Relaxed structures from a DFT study of Au on Si's site next to C on Si's site in Si (Fd-3m)

They can include metastable forms and reference structures, such as a clean host or a free molecule. Learned potentials proposed many of the starting structures, and made any amorphous part.

A periodic cell (AuCSi214, net moment 1 μB), relaxed in HSE06:
216
Lattice="16.3327 0 0 0 0 16.3327 0 -16.3327 0" pbc="T T T"
Si 0.562 -15.606 0.609
Si 0.684 -4.682 0.576
Si 3.303 -2.052 0.56
Si 6.116 -15.66 0.672
Si 11.557 -15.646 0.698
Si 3.389 -12.941 0.671
Si 8.836 -12.93 0.68
Si 14.27 -12.881 0.701
Si 0.681 -10.199 0.677
Si 6.115 -10.21 0.673
Si 11.558 -10.19 0.681
Si 3.399 -7.473 0.668
Si 8.84 -7.476 0.675
Si 14.294 -7.481 0.677
Si 6.108 -4.754 0.666
Si 11.582 -4.759 0.679
Si 8.846 -2.042 0.677
Si 14.309 -1.997 0.663
Si 1.958 -0.692 1.947
Si 4.751 -14.299 2.028
Si 15.604 -14.274 2.04
Si 2.034 -11.573 2.031
Si 7.474 -11.569 2.04
Si 4.755 -8.842 2.031
Si 10.195 -8.835 2.044
Si 15.652 -8.838 2.039
Si 2.03 -6.07 1.979
Si 7.475 -6.112 2.033
Si 12.931 -6.126 2.041
Si 4.697 -3.388 1.975
Si 10.214 -3.399 2.035
Si 15.646 -3.395 2.005
Si 7.478 -0.682 2.036
Si 12.937 -0.673 2.035
Si 10.193 -14.285 2.052
Si 12.911 -11.536 2.061
Si 3.352 -15.66 3.347
Si 8.835 -15.656 3.408
Si 14.273 -15.646 3.415
Si 0.674 -12.929 3.396
Si 6.112 -12.937 3.399
Si 11.561 -12.924 3.41
Si 3.398 -10.21 3.393
Si 8.839 -10.208 3.402
Si 14.29 -10.189 3.413
Si 0.684 -7.453 3.369
Si 6.122 -7.485 3.393
Si 11.565 -7.481 3.406
Si 3.393 -4.756 3.378
Si 8.845 -4.758 3.395
Si 14.292 -4.759 3.389
Si 0.661 -2.041 3.379
Si 6.086 -2.046 3.362
Si 11.571 -2.039 3.4
Si 2.028 -14.302 4.748
Si 2.036 -8.837 4.743
Si 4.757 -6.119 4.746
Si 2.035 -3.396 4.744
Si 7.471 -3.395 4.743
Si 4.732 -0.683 4.729
Si 7.474 -14.294 4.767
Si 12.919 -14.285 4.778
Si 4.755 -11.572 4.76
Si 10.2 -11.566 4.771
Si 15.645 -11.567 4.765
Si 7.482 -8.845 4.761
Si 12.927 -8.835 4.776
Si 10.206 -6.116 4.765
Si 15.654 -6.118 4.755
Si 12.936 -3.399 4.757
Si 10.205 -0.68 4.766
Si 15.647 -0.679 4.758
Si 0.677 -15.659 6.124
Si 6.105 -15.661 6.115
Si 11.564 -15.656 6.136
Si 3.397 -12.944 6.116
Si 8.842 -12.935 6.13
Si 14.291 -12.929 6.135
Si 0.683 -10.209 6.125
Si 6.123 -10.213 6.12
Si 11.569 -10.208 6.132
Si 3.403 -7.489 6.11
Si 8.849 -7.486 6.122
Si 14.296 -7.476 6.131
Si 0.681 -4.757 6.115
Si 6.127 -4.765 6.11
Si 11.577 -4.758 6.126
Si 3.396 -2.043 6.114
Si 8.844 -2.045 6.128
Si 14.294 -2.042 6.126
Si 4.753 -14.302 7.489
Si 10.204 -14.294 7.497
Si 15.654 -14.298 7.492
Si 2.036 -11.594 7.493
Si 7.483 -11.572 7.488
Si 12.931 -11.569 7.497
Si 4.763 -8.852 7.478
Si 10.211 -8.845 7.49
Si 15.657 -8.843 7.492
Si 2.045 -6.126 7.47
Si 7.491 -6.123 7.48
Si 12.939 -6.113 7.497
Si 4.769 -3.404 7.471
Si 10.229 -3.395 7.5
Si 15.659 -3.4 7.488
Si 2.04 -0.687 7.486
Si 7.479 -0.684 7.492
Si 12.935 -0.682 7.493
Si 6.126 -12.941 8.846
Si 3.405 -10.225 8.839
Si 8.851 -10.213 8.848
Si 0.689 -7.475 8.85
Si 6.133 -7.494 8.838
Si 11.578 -7.485 8.849
Si 3.416 -4.774 8.827
Si 8.861 -4.765 8.844
Si 3.397 -15.665 8.859
Si 8.856 -15.661 8.866
Si 14.299 -15.66 8.855
Si 0.686 -12.969 8.879
Si 11.572 -12.936 8.859
Si 14.298 -10.21 8.856
Si 14.305 -4.754 8.863
Si 0.689 -2.049 8.856
Si 6.117 -2.048 8.855
Si 11.609 -2.046 8.885
Si 7.482 -14.302 10.218
Si 12.943 -14.299 10.221
Si 4.762 -11.587 10.209
Si 10.211 -11.572 10.216
Si 15.661 -11.58 10.216
Si 2.049 -8.854 10.194
Si 7.493 -8.852 10.209
Si 12.94 -8.842 10.216
Si 4.776 -6.131 10.195
Si 10.225 -6.119 10.214
Si 15.668 -6.108 10.224
Si 2.063 -3.423 10.195
Si 7.5 -3.404 10.202
Si 4.745 -0.696 10.226
Si 10.242 -0.683 10.239
Si 15.659 -0.685 10.22
Si 2.032 -14.356 10.267
Si 12.996 -3.388 10.274
Si 6.112 -15.665 11.574
Si 11.625 -15.66 11.619
Si 3.398 -12.951 11.574
Si 8.855 -12.944 11.575
Si 14.3 -12.941 11.582
Si 0.686 -10.205 11.564
Si 6.133 -10.225 11.566
Si 11.578 -10.21 11.573
Si 3.42 -7.505 11.551
Si 8.861 -7.489 11.568
Si 14.303 -7.473 11.572
Si 6.145 -4.774 11.556
Si 11.593 -4.756 11.579
Si 0.708 -4.75 11.587
Si 3.38 -2.063 11.591
Si 8.858 -2.043 11.575
Si 0.689 -15.76 11.663
Si 14.411 -2.052 11.669
Si 4.704 -14.356 12.94
Si 10.223 -14.302 12.943
Si 2.05 -11.562 12.921
Si 7.479 -11.594 12.935
Si 12.941 -11.573 12.937
Si 4.778 -8.854 12.922
Si 10.228 -8.837 12.936
Si 15.66 -8.842 12.927
Si 2.066 -6.144 12.905
Si 7.501 -6.126 12.926
Si 12.993 -6.069 12.941
Si 4.776 -3.423 12.908
Si 10.227 -3.396 12.936
Si 7.485 -0.687 12.931
Si 15.676 -14.307 12.953
Si 13.024 -0.692 13.013
Si 15.93 -3.272 13.08
Si 1.888 -0.96 13.084
C 0.856 -2.232 14.115
Si 3.308 -15.76 14.282
Si 8.847 -15.659 14.294
Si 6.092 -12.969 14.285
Si 0.687 -12.91 14.285
Si 11.576 -12.929 14.297
Si 3.408 -10.205 14.285
Si 8.846 -10.209 14.288
Si 14.295 -10.199 14.29
Si 0.69 -7.479 14.281
Si 6.122 -7.475 14.283
Si 11.603 -7.453 14.287
Si 8.856 -4.757 14.29
Si 3.384 -4.75 14.263
Si 14.396 -4.682 14.287
Si 6.115 -2.049 14.282
Si 11.592 -2.041 14.31
Si 14.363 -15.605 14.409
Si 1.891 -3.272 15.374
Au 15.923 -0.912 15.38
Si 2.018 -14.307 15.628
Si 4.756 -11.58 15.643
Si 2.044 -8.842 15.644
Si 7.48 -8.843 15.647
Si 4.747 -6.108 15.636
Si 10.217 -6.118 15.65
Si 15.656 -6.122 15.648
Si 7.484 -3.4 15.645
Si 4.751 -0.684 15.645
Si 7.48 -14.298 15.65
Si 12.931 -14.274 15.699
Si 10.206 -11.567 15.659
Si 15.651 -11.559 15.652
Si 12.932 -8.838 15.652
Si 12.967 -3.395 15.658
Si 10.214 -0.679 15.657
